Relaxed structures from a DFT study of Ti on Ag's site in Ag (Fm-3m)

They can include metastable forms and reference structures, such as a clean host or a free molecule. Learned potentials proposed many of the starting structures, and made any amorphous part.

A periodic cell (Ag107Ti, net moment 1 μB), relaxed in PBEsol:
108
Lattice="0 -12.1608 0 -12.1608 0 0 0 0 -12.1608" pbc="T T T"
Ag 0 -12.151 -12.151
Ag -10.144 -10.134 -12.151
Ag -2.017 -10.134 -12.151
Ag 0 -8.117 -12.151
Ag -10.144 -12.151 -10.134
Ag -2.017 -12.151 -10.134
Ag -8.104 -10.134 -10.134
Ag -4.057 -10.134 -10.134
Ti 0 -10.134 -10.134
Ag -10.144 -8.117 -10.134
Ag -6.08 -8.107 -10.134
Ag -2.017 -8.117 -10.134
Ag -8.106 -6.079 -10.134
Ag -4.055 -6.079 -10.134
Ag 0 -6.077 -10.134
Ag -10.134 -4.054 -10.134
Ag -6.08 -4.054 -10.134
Ag -2.027 -4.054 -10.134
Ag -8.106 -2.028 -10.134
Ag -4.055 -2.028 -10.134
Ag 0 -2.03 -10.134
Ag -6.08 0 -10.134
Ag 0 -12.151 -8.117
Ag -10.144 -10.134 -8.117
Ag -6.08 -10.134 -8.107
Ag -2.017 -10.134 -8.117
Ag -8.109 -8.108 -8.108
Ag -4.052 -8.108 -8.108
Ag 0 -8.117 -8.117
Ag -10.135 -6.082 -8.108
Ag -6.08 -6.081 -8.107
Ag -2.026 -6.082 -8.108
Ag -8.108 -4.054 -8.107
Ag -4.053 -4.054 -8.107
Ag 0 -4.054 -8.107
Ag -10.135 -2.025 -8.108
Ag -6.08 -2.026 -8.107
Ag -2.026 -2.025 -8.108
Ag -8.109 0.001 -8.108
Ag -4.052 0.001 -8.108
Ag -8.106 -10.134 -6.079
Ag -4.055 -10.134 -6.079
Ag 0 -10.134 -6.077
Ag -10.135 -8.108 -6.082
Ag -6.08 -8.107 -6.081
Ag -2.026 -8.108 -6.082
Ag -8.107 -6.081 -6.081
Ag -4.053 -6.081 -6.081
Ag 0 -6.079 -6.079
Ag -10.134 -4.054 -6.081
Ag -6.08 -4.054 -6.081
Ag -2.027 -4.054 -6.081
Ag -8.107 -2.027 -6.081
Ag -4.053 -2.027 -6.081
Ag 0 -2.028 -6.079
Ag -10.135 0.001 -6.082
Ag -6.08 0 -6.081
Ag -2.026 0.001 -6.082
Ag -10.134 -10.134 -4.054
Ag -6.08 -10.134 -4.054
Ag -2.027 -10.134 -4.054
Ag -8.108 -8.107 -4.054
Ag -4.053 -8.107 -4.054
Ag 0 -8.107 -4.054
Ag -10.134 -6.081 -4.054
Ag -6.08 -6.081 -4.054
Ag -2.027 -6.081 -4.054
Ag -8.108 -4.054 -4.054
Ag -4.053 -4.054 -4.054
Ag 0 -4.054 -4.054
Ag -10.134 -2.026 -4.054
Ag -6.08 -2.026 -4.054
Ag -2.027 -2.026 -4.054
Ag -8.108 0 -4.054
Ag -4.053 0 -4.054
Ag 0 0 -4.054
Ag -8.106 -10.134 -2.028
Ag -4.055 -10.134 -2.028
Ag 0 -10.134 -2.03
Ag -10.135 -8.108 -2.025
Ag -6.08 -8.107 -2.026
Ag -2.026 -8.108 -2.025
Ag -8.107 -6.081 -2.027
Ag -4.053 -6.081 -2.027
Ag 0 -6.079 -2.028
Ag -10.134 -4.054 -2.026
Ag -6.08 -4.054 -2.026
Ag -2.027 -4.054 -2.026
Ag -8.107 -2.027 -2.027
Ag -4.053 -2.027 -2.027
Ag 0 -2.028 -2.028
Ag -10.135 0.001 -2.025
Ag -6.08 0 -2.026
Ag -2.026 0.001 -2.025
Ag -6.08 -10.134 0
Ag -8.109 -8.108 0.001
Ag -4.052 -8.108 0.001
Ag -10.135 -6.082 0.001
Ag -6.08 -6.081 0
Ag -2.026 -6.082 0.001
Ag -8.108 -4.054 0
Ag -4.053 -4.054 0
Ag 0 -4.054 0
Ag -10.135 -2.025 0.001
Ag -6.08 -2.026 0
Ag -2.026 -2.025 0.001
Ag -8.109 0.001 0.001
Ag -4.052 0.001 0.001

A periodic cell (Ag107Ti, net moment 1.9 μB), relaxed in r2SCAN:
108
Lattice="0 -12.3149 0 -12.3149 0 0 0 0 -12.3149" pbc="T T T"
Ag 0 -12.311 -12.311
Ag -10.266 -10.262 -12.311
Ag -6.157 -10.262 -12.314
Ag -2.049 -10.262 -12.311
Ag 0 -8.214 -12.311
Ag 0 -4.105 -12.314
Ag -10.266 -12.311 -10.262
Ag -6.157 -12.314 -10.262
Ag -2.049 -12.311 -10.262
Ag -8.212 -10.262 -10.262
Ag -4.103 -10.262 -10.262
Ti 0 -10.262 -10.262
Ag -10.266 -8.214 -10.262
Ag -6.157 -8.211 -10.262
Ag -2.049 -8.214 -10.262
Ag -8.208 -6.155 -10.262
Ag -4.107 -6.155 -10.262
Ag 0 -6.16 -10.262
Ag -10.264 -4.105 -10.262
Ag -6.157 -4.105 -10.262
Ag -2.051 -4.105 -10.262
Ag -8.208 -2.055 -10.262
Ag -4.107 -2.055 -10.262
Ag 0 -2.05 -10.262
Ag 0 -12.311 -8.214
Ag -10.266 -10.262 -8.214
Ag -6.157 -10.262 -8.211
Ag -2.049 -10.262 -8.214
Ag -8.209 -8.21 -8.21
Ag -4.106 -8.21 -8.21
Ag 0 -8.214 -8.214
Ag -10.262 -6.157 -8.21
Ag -6.157 -6.157 -8.21
Ag -2.053 -6.157 -8.21
Ag -8.21 -4.105 -8.21
Ag -4.105 -4.105 -8.21
Ag 0 -4.105 -8.211
Ag -10.262 -2.053 -8.21
Ag -6.157 -2.053 -8.21
Ag -2.053 -2.053 -8.21
Ag -8.209 0 -8.21
Ag -4.106 0 -8.21
Ag -8.208 -10.262 -6.155
Ag -4.107 -10.262 -6.155
Ag 0 -10.262 -6.16
Ag -10.262 -8.21 -6.157
Ag -6.157 -8.21 -6.157
Ag -2.053 -8.21 -6.157
Ag -8.21 -6.158 -6.158
Ag -4.105 -6.158 -6.158
Ag 0 -6.155 -6.155
Ag -10.262 -4.105 -6.157
Ag -6.157 -4.105 -6.158
Ag -2.053 -4.105 -6.157
Ag -8.21 -2.052 -6.158
Ag -4.105 -2.052 -6.158
Ag 0 -2.055 -6.155
Ag -10.262 0 -6.157
Ag -6.157 0 -6.157
Ag -2.053 0 -6.157
Ag 0 -12.314 -4.105
Ag -10.264 -10.262 -4.105
Ag -6.157 -10.262 -4.105
Ag -2.051 -10.262 -4.105
Ag -8.21 -8.21 -4.105
Ag -4.105 -8.21 -4.105
Ag 0 -8.211 -4.105
Ag -10.262 -6.157 -4.105
Ag -6.157 -6.158 -4.105
Ag -2.053 -6.157 -4.105
Ag -8.21 -4.105 -4.105
Ag -4.104 -4.105 -4.105
Ag 0 -4.105 -4.105
Ag -10.262 -2.053 -4.105
Ag -6.157 -2.052 -4.105
Ag -2.053 -2.053 -4.105
Ag -8.21 0 -4.105
Ag -4.105 0 -4.105
Ag -8.208 -10.262 -2.055
Ag -4.107 -10.262 -2.055
Ag 0 -10.262 -2.05
Ag -10.262 -8.21 -2.053
Ag -6.157 -8.21 -2.053
Ag -2.053 -8.21 -2.053
Ag -8.21 -6.158 -2.052
Ag -4.105 -6.158 -2.052
Ag 0 -6.155 -2.055
Ag -10.262 -4.105 -2.053
Ag -6.157 -4.105 -2.052
Ag -2.053 -4.105 -2.053
Ag -8.21 -2.052 -2.052
Ag -4.105 -2.052 -2.052
Ag 0 -2.055 -2.055
Ag -10.262 0 -2.053
Ag -6.157 0 -2.053
Ag -2.053 0 -2.053
Ag -8.209 -8.21 0
Ag -4.106 -8.21 0
Ag -10.262 -6.157 0
Ag -6.157 -6.157 0
Ag -2.053 -6.157 0
Ag -8.21 -4.105 0
Ag -4.105 -4.105 0
Ag -10.262 -2.053 0
Ag -6.157 -2.053 0
Ag -2.053 -2.053 0
Ag -8.209 0 0
Ag -4.106 0 0

A periodic cell (Ag107Ti, net moment 1.7 μB), relaxed in RPBE:
108
Lattice="0 -12.6344 0 -12.6344 0 0 0 0 -12.6344" pbc="T T T"
Ag 0 -12.621 -12.621
Ag -10.542 -10.529 -12.621
Ag -6.317 -10.529 -12.633
Ag -2.092 -10.529 -12.621
Ag 0 -8.437 -12.621
Ag 0 -4.211 -12.633
Ag -10.542 -12.621 -10.529
Ag -6.317 -12.633 -10.529
Ag -2.092 -12.621 -10.529
Ag -8.426 -10.529 -10.529
Ag -4.209 -10.529 -10.529
Ti 0 -10.529 -10.529
Ag -10.542 -8.437 -10.529
Ag -6.317 -8.425 -10.529
Ag -2.092 -8.437 -10.529
Ag -8.423 -6.317 -10.529
Ag -4.211 -6.317 -10.529
Ag 0 -6.32 -10.529
Ag -10.531 -4.211 -10.529
Ag -6.317 -4.211 -10.529
Ag -2.104 -4.211 -10.529
Ag -8.423 -2.106 -10.529
Ag -4.211 -2.106 -10.529
Ag 0 -2.103 -10.529
Ag 0 -12.621 -8.437
Ag -10.542 -10.529 -8.437
Ag -6.317 -10.529 -8.425
Ag -2.092 -10.529 -8.437
Ag -8.424 -8.424 -8.424
Ag -4.21 -8.424 -8.424
Ag 0 -8.437 -8.437
Ag -10.53 -6.318 -8.424
Ag -6.317 -6.318 -8.424
Ag -2.105 -6.318 -8.424
Ag -8.423 -4.211 -8.424
Ag -4.211 -4.211 -8.424
Ag 0 -4.211 -8.425
Ag -10.53 -2.105 -8.424
Ag -6.317 -2.105 -8.424
Ag -2.105 -2.105 -8.424
Ag -8.424 0.001 -8.424
Ag -4.21 0.001 -8.424
Ag -8.423 -10.529 -6.317
Ag -4.211 -10.529 -6.317
Ag 0 -10.529 -6.32
Ag -10.53 -8.424 -6.318
Ag -6.317 -8.424 -6.318
Ag -2.105 -8.424 -6.318
Ag -8.423 -6.318 -6.318
Ag -4.211 -6.318 -6.318
Ag 0 -6.317 -6.317
Ag -10.529 -4.211 -6.318
Ag -6.317 -4.211 -6.318
Ag -2.105 -4.211 -6.318
Ag -8.423 -2.105 -6.318
Ag -4.211 -2.105 -6.318
Ag 0 -2.106 -6.317
Ag -10.53 0.001 -6.318
Ag -6.317 0.001 -6.318
Ag -2.105 0.001 -6.318
Ag 0 -12.633 -4.211
Ag -10.531 -10.529 -4.211
Ag -6.317 -10.529 -4.211
Ag -2.104 -10.529 -4.211
Ag -8.423 -8.424 -4.211
Ag -4.211 -8.424 -4.211
Ag 0 -8.425 -4.211
Ag -10.529 -6.318 -4.211
Ag -6.317 -6.318 -4.211
Ag -2.105 -6.318 -4.211
Ag -8.424 -4.211 -4.211
Ag -4.21 -4.211 -4.211
Ag 0 -4.211 -4.211
Ag -10.529 -2.105 -4.211
Ag -6.317 -2.105 -4.211
Ag -2.105 -2.105 -4.211
Ag -8.423 0.001 -4.211
Ag -4.211 0.001 -4.211
Ag -8.423 -10.529 -2.106
Ag -4.211 -10.529 -2.106
Ag 0 -10.529 -2.103
Ag -10.53 -8.424 -2.105
Ag -6.317 -8.424 -2.105
Ag -2.105 -8.424 -2.105
Ag -8.423 -6.318 -2.105
Ag -4.211 -6.318 -2.105
Ag 0 -6.317 -2.106
Ag -10.529 -4.211 -2.105
Ag -6.317 -4.211 -2.105
Ag -2.105 -4.211 -2.105
Ag -8.423 -2.105 -2.105
Ag -4.211 -2.105 -2.105
Ag 0 -2.106 -2.106
Ag -10.53 0.001 -2.105
Ag -6.317 0.001 -2.105
Ag -2.105 0.001 -2.105
Ag -8.424 -8.424 0.001
Ag -4.21 -8.424 0.001
Ag -10.53 -6.318 0.001
Ag -6.317 -6.318 0.001
Ag -2.105 -6.318 0.001
Ag -8.423 -4.211 0.001
Ag -4.211 -4.211 0.001
Ag -10.53 -2.105 0.001
Ag -6.317 -2.105 0.001
Ag -2.105 -2.105 0.001
Ag -8.424 0.001 0.001
Ag -4.21 0.001 0.001
